Relaxed point defects in GeMgLi2Se4 (I-42m)

Each is one defect in a periodic cell, named by the atoms that it adds and removes. Nearby atoms may have rearranged, and its site needn't be the most stable one. Unless it was free, the lattice is the bulk crystal's, which may come from another functional.

One Se vacancy (Ge6Li12Mg6Se23, charge +2), loosely relaxed in r2SCAN+rVV10:
47
Lattice="2.857 -8.5711 -5.7994 2.857 8.5711 -5.7994 8.5711 -2.857 5.7994" pbc="T T T"
Li 5.711 -2.857 -8.748
Li 8.65 -0.065 -8.477
Li 5.684 2.975 -8.49
Se 4.184 -4.197 -7.272
Se 7.196 -1.55 -7.177
Se 4.218 1.492 -7.215
Mg 6.221 -5.203 -6.181
Ge 2.902 -2.845 -5.802
Ge 8.651 -2.76 -5.732
Mg 5.716 0.006 -5.712
Ge 8.584 2.86 -5.734
Mg 5.683 5.607 -5.726
Se 12.885 -4.201 -4.401
Se 7.35 -4.078 -4.261
Se 4.189 -1.549 -4.32
Se 9.974 -1.422 -4.338
Se 7.276 1.517 -4.315
Se 4.16 4.122 -4.308
Li 2.844 0.057 -2.995
Li 8.43 5.711 -3.021
Li 8.596 -5.715 -2.874
Li 5.706 -2.838 -2.861
Li 11.386 -2.81 -2.865
Li 5.746 2.813 -2.891
Li 8.592 0.022 -2.83
Se 10.073 -10.093 -1.538
Se 1.371 -1.34 -1.455
Se 7.048 -6.987 -1.426
Se 4.43 -4.354 -1.372
Se 10.127 -4.411 -1.437
Se 7.012 -1.312 -1.42
Se 4.343 1.307 -1.438
Se 10.146 1.367 -1.418
Se 7.023 4.403 -1.392
Ge 10.997 5.291 -0.44
Mg 8.566 -8.513 -0.019
Mg 8.539 -2.894 -0.049
Ge 5.671 -0.019 0.013
Ge 11.426 -0.031 -0.007
Mg 8.444 2.719 -0.01
Se 10.224 -7.158 1.382
Se 10.066 -1.368 1.363
Se 4.225 -1.269 1.411
Se 7.071 -4.385 1.483
Se 6.977 1.268 1.498
Li 8.647 -5.822 2.786
Li 8.651 -0.018 2.809

One Se vacancy (Ge6Li12Mg6Se23, charge -2), relaxed in r2SCAN+rVV10:
47
Lattice="2.857 -8.5711 -5.7994 2.857 8.5711 -5.7994 8.5711 -2.857 5.7994" pbc="T T T"
Li 5.725 -2.568 -8.742
Se 7.359 -1.186 -7.467
Se 4.239 -4.188 -7.447
Se 4.287 1.657 -7.273
Mg 5.236 -6.22 -6.124
Ge 2.93 -2.97 -5.899
Mg 5.82 0.064 -5.903
Ge 8.243 -2.894 -5.772
Ge 2.896 2.914 -5.81
Mg 11.531 -0.247 -5.6
Mg 5.624 5.882 -5.628
Ge 8.644 2.869 -5.5
Se 13.092 -3.932 -4.535
Se 4.381 -1.66 -4.536
Se 9.861 -1.623 -4.288
Se 4.123 4.248 -4.291
Se 7.223 1.488 -4.203
Se 5.869 -5.614 -3.869
Li 2.942 -0.226 -3.08
Li 8.245 -5.798 -2.958
Li 5.677 -3.252 -2.967
Li 5.894 -7.945 -2.855
Li 3.522 -5.607 -2.88
Li 11.504 -2.838 -2.897
Li 5.72 2.946 -2.867
Li 8.617 -0.086 -2.84
Se 10.091 -9.997 -1.589
Se 1.381 -1.414 -1.553
Se 4.345 1.257 -1.639
Se 10.101 -4.436 -1.454
Se 6.997 4.532 -1.513
Se 7.015 -1.425 -1.422
Se 10.087 1.362 -1.411
Se 7.256 -7.022 -0.964
Se 4.415 -4.271 -0.979
Ge 5.687 0.06 -0.095
Ge 0.304 0.308 -0.136
Mg 8.624 3.148 -0.131
Mg 8.587 -2.91 0.04
Se 6.994 1.541 1.238
Se 10.154 -1.349 1.408
Se 10.398 -7.252 1.457
Se 4.292 -1.038 1.47
Se 7.143 -4.337 1.679
Li 8.466 0.112 2.687
Li 8.733 -5.905 2.851
Li 5.621 -2.704 2.858

One Se vacancy (Ge6Li12Mg6Se23, charge +1, atomic moments summing to 0.6 μB), loosely relaxed in r2SCAN+rVV10:
47
Lattice="2.857 -8.5711 -5.7994 2.857 8.5711 -5.7994 8.5711 -2.857 5.7994" pbc="T T T"
Li 5.7 -2.857 -8.792
Li 8.619 -0.064 -8.546
Li 5.667 2.928 -8.532
Se 4.189 -4.183 -7.276
Se 7.214 -1.572 -7.195
Se 4.175 1.488 -7.218
Mg 6.247 -5.183 -6.213
Ge 2.898 -2.859 -5.784
Mg 5.698 -0.018 -5.759
Ge 2.864 2.831 -5.766
Ge 8.567 2.83 -5.754
Mg 5.626 5.662 -5.821
Ge 8.663 -2.74 -5.71
Se 7.343 -4.067 -4.26
Se 12.987 -4.091 -4.31
Se 4.205 -1.553 -4.327
Se 9.971 -1.384 -4.321
Se 7.253 1.475 -4.345
Se 4.216 4.127 -4.303
Li 8.583 -5.704 -2.851
Li 11.359 -2.854 -2.884
Li 2.86 0.035 -2.949
Li 5.839 2.854 -2.88
Li 5.707 -2.831 -2.828
Li 8.603 0.065 -2.783
Se 10.058 -10.062 -1.597
Se 1.399 -1.333 -1.508
Se 4.409 1.337 -1.469
Se 7.033 -7.017 -1.442
Se 4.405 -4.384 -1.39
Se 10.095 -4.401 -1.378
Se 7.043 -1.317 -1.376
Se 10.148 1.409 -1.33
Se 7.083 4.421 -1.317
Ge 10.651 4.941 -0.79
Mg 8.604 -8.585 -0.097
Ge 5.695 0.014 0.024
Mg 8.537 -2.891 0.052
Mg 8.554 2.839 0.185
Se 10.199 -7.185 1.36
Se 10.091 -1.353 1.426
Se 4.216 -1.266 1.358
Se 7.024 -4.424 1.496
Se 6.986 1.301 1.515
Li 8.698 -5.816 2.821
Li 5.577 -2.788 2.791
Li 8.625 -0.018 2.849

One Se vacancy (Ge6Li12Mg6Se23, charge -1, atomic moments summing to 0.6 μB), relaxed in r2SCAN+rVV10:
47
Lattice="2.857 -8.5711 -5.7994 2.857 8.5711 -5.7994 8.5711 -2.857 5.7994" pbc="T T T"
Li 5.704 -2.645 -8.747
Se 4.197 -4.199 -7.453
Se 7.341 -1.224 -7.435
Se 4.283 1.647 -7.3
Mg 5.238 -6.208 -6.134
Ge 3.162 -8.259 -5.925
Ge 2.92 -2.964 -5.897
Ge 8.528 -2.694 -5.938
Mg 5.768 0.091 -5.854
Ge 2.894 2.892 -5.815
Mg 5.617 5.88 -5.673
Mg 11.578 -0.187 -5.617
Ge 8.628 2.867 -5.501
Se 13.113 -3.932 -4.49
Se 4.374 -1.663 -4.532
Se 9.86 -1.604 -4.269
Se 4.128 4.25 -4.322
Se 7.209 1.492 -4.193
Se 5.942 -5.528 -3.915
Li 2.934 -0.231 -3.079
Li 5.915 -7.898 -2.92
Li 8.265 -5.813 -2.929
Li 3.548 -5.602 -2.926
Li 5.647 -3.224 -2.924
Li 11.506 -2.9 -2.853
Li 5.676 2.937 -2.888
Li 8.55 -0.074 -2.796
Se 10.066 -10.026 -1.57
Se 1.356 -1.396 -1.558
Se 4.339 1.253 -1.643
Se 7.038 4.487 -1.498
Se 10.067 -4.444 -1.432
Se 6.993 -1.443 -1.394
Se 10.091 1.341 -1.424
Se 7.212 -7.053 -0.972
Se 4.398 -4.3 -0.99
Ge 5.675 0.066 -0.095
Mg 8.697 3.08 -0.051
Mg 8.573 -2.914 0.078
Se 6.987 1.529 1.25
Se 10.16 -1.351 1.418
Se 10.401 -7.237 1.475
Se 4.263 -1.038 1.459
Se 7.118 -4.361 1.698
Li 8.439 0.081 2.691
Li 5.622 -2.677 2.801
Li 8.73 -5.902 2.858

One Li vacancy (Ge6Li11Mg6Se24, charge -1), loosely relaxed in r2SCAN+rVV10:
47
Lattice="2.857 -8.5711 -5.7994 2.857 8.5711 -5.7994 8.5711 -2.857 5.7994" pbc="T T T"
Li 5.729 -2.861 -8.7
Se 4.227 1.689 -7.334
Se 4.189 -4.17 -7.23
Se 7.258 -1.499 -7.249
Mg 5.703 0.115 -5.911
Ge 2.856 -2.832 -5.777
Ge 8.557 -2.832 -5.79
Ge 2.896 8.55 -5.769
Mg 5.618 -5.722 -5.713
Se 7.221 -4.164 -4.354
Se 12.945 -4.219 -4.367
Se 4.233 -1.438 -4.435
Se 7.245 1.533 -4.373
Se 4.179 4.188 -4.391
Se 4.072 -7.218 -4.283
Se 9.915 -1.535 -4.345
Li 5.735 -8.516 -2.925
Li 8.559 -5.702 -2.887
Li 5.623 -2.87 -2.897
Li 11.493 -2.827 -2.862
Li 2.86 -0.004 -2.911
Li 8.541 -0.017 -2.91
Li 5.682 2.844 -2.906
Li 8.571 5.717 -2.894
Se 4.371 -4.545 -1.519
Se 10.107 -10.118 -1.405
Se 7.132 -7.086 -1.364
Se 10.107 -4.357 -1.441
Se 1.336 -1.356 -1.449
Se 6.993 -1.343 -1.441
Se 10.047 1.338 -1.438
Se 4.329 1.356 -1.385
Se 7.017 4.385 -1.427
Mg 2.886 -2.966 -0.106
Ge 5.734 -5.709 -0.022
Mg 8.563 -2.851 -0.01
Ge 5.673 -0.013 0.003
Ge 11.425 -0.008 -0.044
Mg 8.544 2.854 0.007
Mg 8.692 -8.553 0.116
Se 7.069 -4.388 1.44
Se 4.338 -1.379 1.397
Se 10.091 -1.327 1.418
Se 7.016 1.308 1.443
Se 10.279 -7.063 1.525
Li 8.601 -5.78 2.864
Li 8.572 -0.01 2.92

One Mg vacancy (Ge6Li12Mg5Se24, charge -2), relaxed in r2SCAN+rVV10:
47
Lattice="2.857 -8.5711 -5.7994 2.857 8.5711 -5.7994 8.5711 -2.857 5.7994" pbc="T T T"
Ge 5.721 -0.006 -11.578
Li 5.751 -2.823 -8.597
Li 8.531 -0.038 -8.613
Li 5.685 2.837 -8.607
Se 4.147 -4.218 -7.236
Se 7.222 -1.501 -7.128
Se 4.231 1.516 -7.121
Ge 8.551 -2.849 -5.851
Ge 2.885 2.861 -5.857
Mg 5.708 -5.704 -5.814
Mg 11.385 -0.019 -5.764
Ge 8.562 2.856 -5.76
Mg 5.723 5.693 -5.808
Ge 2.866 -2.848 -5.741
Se 4.209 -1.504 -4.47
Se 7.222 1.528 -4.474
Se 4.196 -7.235 -4.355
Se 7.253 -4.223 -4.381
Se 4.154 4.239 -4.364
Se 12.965 -4.189 -4.34
Se 9.922 -1.594 -4.34
Li 5.691 -2.812 -3.002
Li 2.888 -0.035 -3.004
Li 8.55 0.061 -3.009
Li 5.746 2.832 -2.999
Li 8.56 -5.724 -2.898
Li 8.569 5.676 -2.913
Li 11.492 -2.815 -2.799
Se 10.098 -4.418 -1.451
Se 4.438 -4.335 -1.451
Se 7.05 -1.306 -1.471
Se 4.374 1.33 -1.455
Se 10.075 -10.118 -1.411
Se 7.063 -7.036 -1.425
Se 1.344 -1.312 -1.437
Se 10.056 1.36 -1.442
Se 7.054 4.332 -1.441
Mg 8.618 -2.828 -0.054
Ge 5.709 -0.003 -0.027
Mg 8.576 2.864 0.012
Se 7.107 -4.327 1.398
Se 4.377 -1.317 1.434
Se 10.083 -1.294 1.418
Se 7.036 1.317 1.43
Se 10.076 -7.092 1.451
Li 8.562 -5.713 2.891
Li 8.55 -0.028 2.904

One Mg vacancy (Ge6Li12Mg5Se24, charge -1, atomic moments summing to 0.6 μB), relaxed in r2SCAN+rVV10:
47
Lattice="2.857 -8.5711 -5.7994 2.857 8.5711 -5.7994 8.5711 -2.857 5.7994" pbc="T T T"
Li 5.732 -2.802 -8.58
Li 8.524 -0.027 -8.609
Li 5.698 2.816 -8.619
Se 4.157 -4.232 -7.257
Se 4.235 1.515 -7.069
Se 7.194 -1.464 -7.024
Mg 5.709 -5.715 -5.813
Ge 2.871 -2.86 -5.799
Ge 8.565 -2.861 -5.771
Ge 2.861 2.871 -5.807
Mg 5.719 5.692 -5.813
Mg 11.412 -0.005 -5.744
Se 4.262 -1.472 -4.572
Se 7.208 1.494 -4.558
Se 4.196 -7.244 -4.354
Se 12.97 -4.192 -4.357
Se 7.246 -4.231 -4.35
Se 9.936 -1.578 -4.304
Se 4.163 4.239 -4.341
Li 5.696 -2.79 -3.011
Li 2.914 -0.031 -3.01
Li 8.525 0.051 -2.993
Li 5.739 2.803 -2.992
Li 8.578 -5.741 -2.908
Li 11.512 -2.833 -2.79
Se 10.087 -4.413 -1.458
Se 4.419 -4.332 -1.483
Se 1.351 -1.319 -1.452
Se 7.036 -1.312 -1.46
Se 4.374 1.328 -1.458
Se 7.019 4.378 -1.45
Se 10.073 -10.113 -1.401
Se 7.082 -7.054 -1.438
Se 10.068 1.343 -1.446
Ge 5.716 -5.708 -0.029
Mg 8.595 -2.84 -0.045
Ge 0.018 -0.006 0.009
Ge 5.698 -0.001 -0.02
Mg 8.57 2.876 -0.01
Se 7.065 -4.363 1.402
Se 4.365 -1.323 1.437
Se 10.074 -1.311 1.435
Se 7.045 1.323 1.409
Se 10.117 -7.05 1.466
Li 8.562 -5.707 2.896
Li 5.713 -2.871 2.885
Li 8.53 -0.032 2.899

One Ge vacancy (Ge5Li12Mg6Se24, charge -4), loosely relaxed in r2SCAN+rVV10:
47
Lattice="2.857 -8.5711 -5.7994 2.857 8.5711 -5.7994 8.5711 -2.857 5.7994" pbc="T T T"
Li 5.595 -2.895 -8.759
Se 7.317 -1.578 -7.369
Se 4.109 1.58 -7.345
Se 4.213 -4.239 -7.178
Mg 5.72 -0.011 -6.106
Ge 2.881 -2.903 -5.779
Ge 8.557 -2.89 -5.834
Ge 8.579 2.853 -5.763
Mg 5.545 -5.931 -5.658
Se 4.306 -1.484 -4.496
Se 7.156 1.438 -4.46
Se 7.203 -4.232 -4.413
Se 9.87 -1.539 -4.39
Se 4.21 4.208 -4.416
Se 4.215 -7.285 -4.167
Se 12.886 -4.202 -4.197
Li 5.833 -8.42 -2.886
Li 3.028 -5.693 -2.895
Li 8.592 -5.706 -2.89
Li 11.326 -2.988 -2.911
Li 5.722 -2.867 -2.898
Li 2.914 -0.126 -2.898
Li 8.528 -0.034 -2.908
Li 5.71 2.848 -2.934
Se 10.075 -10.05 -1.612
Se 1.352 -1.345 -1.625
Se 4.391 1.335 -1.454
Se 10.056 1.333 -1.451
Se 7.052 4.372 -1.468
Se 7.148 -7.037 -1.292
Se 10.01 -4.352 -1.255
Se 4.397 -4.319 -1.321
Se 7.1 -1.396 -1.334
Mg 8.755 -8.755 -0.085
Mg 2.701 -2.67 -0.138
Ge 5.718 0.031 0.01
Ge 11.411 0.02 -0.017
Mg 8.743 3.054 0.046
Mg 8.54 -2.874 0.308
Se 7.084 1.447 1.315
Se 10.153 -7.119 1.431
Se 4.34 -1.296 1.37
Se 10.149 -1.264 1.528
Se 6.956 -4.457 1.611
Li 8.707 -5.779 2.926
Li 5.649 -2.687 2.931
Li 8.437 0.09 2.914

One Ge vacancy (Ge5Li12Mg6Se24, charge -3, atomic moments summing to 0.6 μB), relaxed in r2SCAN+rVV10:
47
Lattice="2.857 -8.5711 -5.7994 2.857 8.5711 -5.7994 8.5711 -2.857 5.7994" pbc="T T T"
Li 5.6 -2.847 -8.768
Se 7.3 -1.571 -7.35
Se 4.102 1.573 -7.338
Se 4.203 -4.232 -7.189
Mg 5.704 -0.01 -6.063
Ge 2.878 -2.903 -5.772
Ge 8.541 -2.888 -5.823
Mg 11.606 -0.208 -5.807
Ge 8.571 2.847 -5.788
Mg 5.583 -5.912 -5.681
Se 4.295 -1.503 -4.468
Se 7.155 1.46 -4.46
Se 7.201 -4.232 -4.397
Se 9.85 -1.547 -4.367
Se 4.206 4.248 -4.432
Se 4.211 -7.339 -4.259
Se 12.911 -4.122 -4.249
Li 5.705 2.871 -2.956
Li 5.81 -8.442 -2.889
Li 3.015 -5.766 -2.916
Li 8.573 -5.71 -2.88
Li 11.323 -2.978 -2.901
Li 5.74 -2.861 -2.889
Li 2.954 -0.054 -2.929
Li 8.528 0.002 -2.91
Li 8.49 5.789 -2.878
Se 10.082 -10.157 -1.566
Se 1.334 -1.248 -1.644
Se 4.384 -4.341 -1.375
Se 4.423 1.346 -1.443
Se 10.045 1.368 -1.433
Se 7.033 4.351 -1.435
Se 7.148 -7.065 -1.3
Se 10.023 -4.378 -1.276
Se 7.107 -1.376 -1.349
Mg 2.712 -2.636 -0.132
Ge 5.741 0.029 0.012
Ge 11.418 0.046 -0.031
Mg 8.697 3.034 0.1
Mg 8.564 -2.865 0.243
Se 4.368 -1.301 1.385
Se 7.087 1.389 1.4
Se 10.157 -7.105 1.471
Se 6.964 -4.436 1.549
Se 10.17 -1.267 1.5
Li 8.639 -5.733 2.927
Li 8.501 0.003 2.945

One interstitial Se atom (Ge6Li12Mg6Se25, charge -2), loosely relaxed in r2SCAN+rVV10:
49
Lattice="2.857 -8.5711 -5.7994 2.857 8.5711 -5.7994 8.5711 -2.857 5.7994" pbc="T T T"
Li 5.688 -2.952 -8.563
Se 7.292 -1.474 -7.225
Se 4.223 1.578 -7.191
Se 4.855 -4.215 -6.626
Mg 5.637 5.62 -5.874
Ge 8.698 -2.788 -5.832
Mg 5.675 -0.033 -5.757
Ge 8.442 2.887 -5.832
Mg 6.072 -5.994 -5.43
Se 10.126 -1.318 -4.66
Se 4.143 -1.52 -4.367
Se 4.155 4.203 -4.369
Se 4.156 -7.441 -4.265
Se 12.824 -4.338 -4.294
Se 7.645 -4.216 -4.269
Se 7.2 1.522 -4.337
Li 5.664 -3.088 -3.232
Li 2.59 -0.082 -3.095
Li 2.812 -5.748 -2.996
Li 8.63 -0.132 -3.024
Li 11.289 2.817 -2.962
Li 5.846 -8.647 -2.896
Li 11.347 -2.725 -2.945
Li 5.614 2.836 -2.871
Li 8.69 -5.145 -2.28
Se 10.432 -6.783 -2.156
Se 6.923 -1.519 -1.75
Se 4.129 1.24 -1.626
Se 6.967 -6.843 -1.527
Se 4.295 -4.389 -1.526
Se 10.033 1.268 -1.467
Se 7.066 4.397 -1.525
Se 10.275 -10.206 -1.435
Se 1.24 -1.473 -1.448
Se 10.124 -3.69 -1.033
Mg 8.89 -8.24 -0.391
Ge 5.552 -0.166 -0.392
Ge 11.366 -5.742 -0.16
Ge 11.382 -0.001 0.019
Mg 8.443 2.75 -0.027
Ge 11.378 5.521 0.07
Mg 8.31 -2.535 0.16
Se 6.82 1.097 1.033
Se 4.318 -1.426 1.249
Se 6.925 -4.359 1.418
Se 10.084 -6.976 1.494
Se 9.95 -1.083 1.551
Li 5.702 -2.757 2.874
Li 9.209 0.019 3.627

One interstitial Se atom (Ge6Li12Mg6Se25, charge -1, atomic moments summing to 0.7 μB), loosely relaxed in r2SCAN+rVV10:
49
Lattice="2.857 -8.5711 -5.7994 2.857 8.5711 -5.7994 8.5711 -2.857 5.7994" pbc="T T T"
Li 8.66 -0.133 -8.678
Li 5.54 -3.11 -8.449
Se 7.256 -1.566 -7.302
Se 4.114 1.646 -7.334
Se 5.084 -4.259 -6.213
Mg 5.7 0.082 -6.007
Ge 8.643 -2.827 -5.852
Mg 5.596 5.604 -5.891
Mg 6.186 -6.211 -5.202
Se 10.022 -1.368 -4.591
Se 4.078 -1.285 -4.537
Se 7.218 1.532 -4.502
Se 4.101 4.187 -4.371
Se 12.852 -4.308 -4.304
Se 4.106 -7.479 -4.213
Se 7.58 -4.14 -4.202
Li 5.52 -2.965 -3.352
Li 2.805 -5.637 -3.137
Li 11.312 -2.782 -2.962
Li 8.541 -0.072 -3.017
Li 2.614 -0.01 -3.015
Li 5.65 2.827 -2.928
Li 11.252 2.806 -2.931
Li 8.969 -5.655 -2.765
Se 11.47 -6.517 -2.187
Li 1.012 2.612 -1.834
Se 6.859 -1.44 -1.685
Se 7.056 -6.909 -1.627
Se 4.315 -4.378 -1.578
Se 10.261 -10.088 -1.466
Se 1.215 -1.429 -1.473
Se 4.208 1.265 -1.528
Se 7.07 4.336 -1.458
Se 9.942 1.298 -1.427
Se 9.746 -3.798 -1.293
Mg 8.695 -8.413 -0.235
Ge 11.14 -5.339 -0.165
Ge 5.557 -0.146 -0.24
Ge 5.669 -5.662 -0.125
Ge 11.335 0.008 -0.006
Mg 8.412 2.725 0.107
Ge 11.336 5.562 0.052
Mg 8.233 -2.51 0.189
Se 10.03 -6.854 1.323
Se 4.275 -1.465 1.288
Se 6.8 1.095 1.302
Se 6.917 -4.368 1.414
Se 9.925 -1.106 1.536
Li 5.675 -2.789 2.916

One interstitial Mg atom (Ge6Li12Mg7Se24, charge +1, atomic moments summing to 0.7 μB), relaxed in r2SCAN+rVV10:
49
Lattice="2.857 -8.5711 -5.7994 2.857 8.5711 -5.7994 8.5711 -2.857 5.7994" pbc="T T T"
Li 5.759 -2.826 -8.672
Li 8.503 0.021 -8.659
Se 4.269 -4.135 -7.196
Se 7.24 -1.519 -7.182
Se 4.254 1.547 -7.239
Ge 2.921 -8.495 -5.778
Mg 5.774 -5.665 -5.819
Ge 2.901 -2.873 -5.766
Ge 8.603 -2.835 -5.788
Mg 5.715 -0.03 -5.753
Ge 8.543 2.843 -5.804
Ge 3.024 2.866 -5.768
Se 4.259 -7.16 -4.38
Se 7.329 -4.218 -4.365
Se 9.988 -1.518 -4.399
Se 7.212 1.536 -4.354
Se 4.172 -1.513 -4.312
Se 4.231 4.208 -4.308
Se 13.074 -4.039 -4.238
Li 8.601 -0.027 -3.059
Li 5.741 -2.934 -2.99
Li 2.911 -5.675 -2.92
Li 11.43 -2.793 -2.854
Li 2.75 -0.068 -2.872
Li 8.597 -5.694 -2.824
Li 5.75 2.868 -2.849
Se 4.23 1.398 -1.585
Se 10.193 -4.415 -1.45
Se 7.13 -1.465 -1.493
Se 10.128 -10.096 -1.45
Se 7.03 -7.034 -1.438
Se 4.399 -4.351 -1.426
Se 1.274 -1.371 -1.404
Se 7.074 4.421 -1.433
Se 10.111 1.38 -1.331
Mg 8.602 -8.55 -0.051
Mg 8.533 -3.139 -0.069
Mg 2.86 -2.848 0.003
Ge 5.481 0.026 -0.021
Mg 8.463 0.01 -0.008
Mg 8.622 3.182 0.152
Se 10.101 -7.051 1.432
Se 10.08 -1.36 1.355
Se 6.989 -4.418 1.48
Se 4.248 -1.364 1.523
Se 7.178 1.483 1.505
Li 8.57 -5.711 2.85
Li 5.7 -2.812 2.887
Li 8.639 0.052 3.059

One interstitial Ge atom (Ge7Li12Mg6Se24, charge +4), relaxed in r2SCAN+rVV10:
49
Lattice="2.857 -8.5711 -5.7994 2.857 8.5711 -5.7994 8.5711 -2.857 5.7994" pbc="T T T"
Li 5.832 -2.822 -8.679
Li 8.575 0.027 -8.656
Li 5.717 2.94 -8.522
Se 4.089 -4.14 -7.165
Se 7.219 -1.456 -7.23
Se 4.245 1.506 -7.179
Ge 8.604 -2.807 -5.896
Mg 5.922 -5.766 -5.726
Mg 5.774 0.049 -5.726
Mg 11.375 0.101 -5.709
Mg 5.724 5.553 -5.559
Ge 2.863 -2.834 -5.504
Se 12.771 -4.421 -4.385
Se 7.281 -4.121 -4.426
Se 9.941 -1.581 -4.405
Se 4.236 -7.094 -4.291
Se 7.308 1.567 -4.327
Se 4.066 4.087 -4.28
Se 4.238 -1.485 -4.244
Li 8.667 0.008 -3.077
Ge 11.41 -5.712 -3.027
Li 5.714 2.827 -2.999
Li 8.416 -5.665 -2.892
Li 5.706 -2.965 -2.928
Li 11.536 -2.7 -2.94
Li 2.672 -0.091 -2.945
Li 11.4 2.907 -2.824
Se 7.015 -1.228 -1.61
Se 4.305 1.317 -1.568
Se 6.97 4.431 -1.61
Se 10.123 1.233 -1.533
Se 7.05 -7.032 -1.433
Se 10.211 -4.407 -1.382
Se 10.039 -10.115 -1.328
Se 4.407 -4.308 -1.344
Se 1.338 -1.414 -1.233
Ge 5.329 -0.338 -0.367
Mg 8.49 2.794 -0.356
Ge 0.34 0.352 -0.2
Ge 5.733 -5.706 0.002
Mg 8.351 -2.708 -0.036
Ge 11.406 -0.043 -0.033
Se 10.04 -1.427 1.333
Se 7.163 -4.405 1.369
Se 4.459 -1.31 1.507
Se 7.166 1.48 1.519
Se 10.08 -7.037 1.583
Li 5.854 -2.961 2.855
Li 8.542 -0.194 2.851

One interstitial Ge atom (Ge7Li12Mg6Se24, charge +2), loosely relaxed in r2SCAN+rVV10:
49
Lattice="2.857 -8.5711 -5.7994 2.857 8.5711 -5.7994 8.5711 -2.857 5.7994" pbc="T T T"
Li 5.767 -2.833 -8.809
Se 4.189 1.55 -7.355
Se 4.15 -4.086 -7.285
Se 7.237 -1.495 -7.295
Mg 5.658 -5.784 -5.924
Ge 8.488 -2.875 -5.851
Mg 5.787 0.123 -5.909
Ge 3.064 -2.668 -5.659
Mg 11.28 -0.214 -5.544
Se 7.025 -4.154 -4.51
Se 4.223 -7.229 -4.382
Se 12.965 -4.172 -4.386
Se 7.261 1.558 -4.369
Se 4.201 4.156 -4.405
Se 4.356 -1.353 -4.291
Se 9.723 -1.67 -4.219
Li 8.305 -5.611 -3.117
Li 5.75 -8.541 -2.911
Li 2.933 -5.691 -2.914
Li 11.444 -2.902 -2.932
Li 8.528 0.057 -2.881
Li 5.753 2.894 -2.925
Li 5.768 -2.813 -2.837
Li 2.885 0.032 -2.843
Ge 9.946 -7.158 -1.569
Se 1.355 -1.322 -1.451
Se 4.454 1.348 -1.456
Se 10.105 1.338 -1.472
Se 10.094 -10.052 -1.365
Se 4.447 -4.37 -1.434
Se 10.138 -4.428 -1.413
Se 7.075 -1.274 -1.391
Se 7.039 4.418 -1.438
Se 7.1 -7.099 -1.317
Ge 11.463 0.007 -0.08
Mg 8.624 2.914 -0.065
Mg 2.874 -2.868 -0.002
Mg 8.538 -2.856 -0.001
Ge 0.058 -0.023 0.02
Ge 5.67 -0.025 0.009
Ge 5.732 -5.653 0.065
Se 10.212 -1.431 1.325
Se 10.203 -6.99 1.381
Se 7.061 1.387 1.433
Se 7.091 -4.36 1.484
Se 4.38 -1.326 1.459
Li 8.672 -0.194 2.668
Li 8.614 -5.728 2.898
Li 5.725 -2.823 2.91

One interstitial Ge atom (Ge7Li12Mg6Se24, charge +1, atomic moments summing to 0.7 μB), loosely relaxed in r2SCAN+rVV10:
49
Lattice="2.857 -8.5711 -5.7994 2.857 8.5711 -5.7994 8.5711 -2.857 5.7994" pbc="T T T"
Li 5.744 -2.886 -8.808
Se 4.167 1.528 -7.368
Se 4.154 -4.138 -7.302
Se 7.235 -1.514 -7.323
Mg 5.599 -5.792 -5.907
Ge 8.448 -2.906 -5.851
Mg 5.837 0.163 -5.939
Ge 2.895 8.503 -5.791
Ge 3.208 -2.548 -5.536
Mg 11.244 -0.253 -5.545
Se 7.014 -4.199 -4.497
Se 4.203 -7.288 -4.368
Se 12.944 -4.226 -4.401
Se 7.262 1.591 -4.38
Se 4.211 4.159 -4.447
Se 9.682 -1.694 -4.233
Se 4.583 -1.137 -4.155
Li 8.375 -5.627 -3.103
Li 2.887 -5.71 -2.962
Li 11.417 -2.935 -2.954
Li 5.792 -8.546 -2.902
Li 8.504 0.054 -2.901
Li 5.719 2.882 -2.929
Li 5.818 -2.797 -2.828
Li 2.903 0.068 -2.839
Se 4.434 -4.371 -1.482
Se 1.349 -1.34 -1.491
Se 10.096 1.326 -1.485
Se 7.021 4.419 -1.455
Se 10.112 -4.43 -1.434
Se 7.108 -1.282 -1.371
Se 4.424 1.383 -1.425
Se 10.106 -10.066 -1.343
Se 7.111 -7.066 -1.303
Ge 10.009 -7.081 -1.348
Ge 11.449 -0.01 -0.086
Mg 8.578 2.873 -0.081
Ge 5.729 -5.63 0.047
Mg 2.885 -2.86 -0.044
Mg 8.572 -2.874 -0.012
Ge 5.693 0.001 -0.007
Se 10.104 -7.081 1.335
Se 10.188 -1.411 1.345
Se 4.385 -1.329 1.423
Se 7.047 1.379 1.4
Se 7.078 -4.33 1.475
Li 8.634 -0.132 2.69
Li 8.591 -5.758 2.847
Li 5.721 -2.799 2.917

Se in place of one Li atom (Ge6Li11Mg6Se25, charge +1), loosely relaxed in r2SCAN+rVV10:
48
Lattice="2.857 -8.5711 -5.7994 2.857 8.5711 -5.7994 8.5711 -2.857 5.7994" pbc="T T T"
Li 5.737 -2.725 -8.717
Se 6.033 2.295 -8.036
Se 4.156 -4.052 -7.38
Se 7.287 -1.473 -7.239
Se 4.062 1.343 -6.875
Mg 5.716 -5.555 -5.985
Ge 8.609 -2.828 -5.829
Mg 5.538 5.847 -5.719
Mg 5.873 -0.094 -5.625
Ge 8.702 2.774 -5.639
Se 4.318 -7.278 -4.621
Se 7.248 -4.167 -4.428
Se 12.982 -4.147 -4.449
Se 4.168 -1.551 -4.367
Se 9.939 -1.47 -4.422
Se 4.159 4.204 -4.303
Se 7.32 1.507 -4.226
Li 5.606 -2.975 -2.996
Li 11.473 -2.807 -3.02
Li 2.849 -0.012 -2.955
Li 5.702 -8.489 -2.894
Li 8.61 -5.633 -2.942
Li 5.704 2.843 -2.884
Li 8.532 5.7 -2.944
Li 8.553 -0.166 -2.814
Se 10.058 -10.079 -1.545
Se 7.073 -6.971 -1.453
Se 10.098 -4.232 -1.494
Se 1.292 -1.353 -1.547
Se 4.338 1.324 -1.494
Se 10.077 1.303 -1.454
Se 7.032 4.391 -1.472
Se 6.887 -1.439 -1.44
Se 4.352 -4.421 -1.205
Mg 8.63 -8.519 -0.059
Ge 11.393 -5.641 -0.086
Mg 8.53 -2.832 -0.01
Ge 5.64 0.011 -0.03
Mg 8.546 2.879 -0.04
Ge 11.284 0.098 0.139
Se 10.226 -7.073 1.325
Se 4.342 -1.321 1.438
Se 7.003 1.34 1.369
Se 7.121 -4.389 1.515
Se 10.006 -1.312 1.496
Li 8.661 -5.862 2.817
Li 8.506 0.084 2.892
Ge 8.533 -2.841 5.647
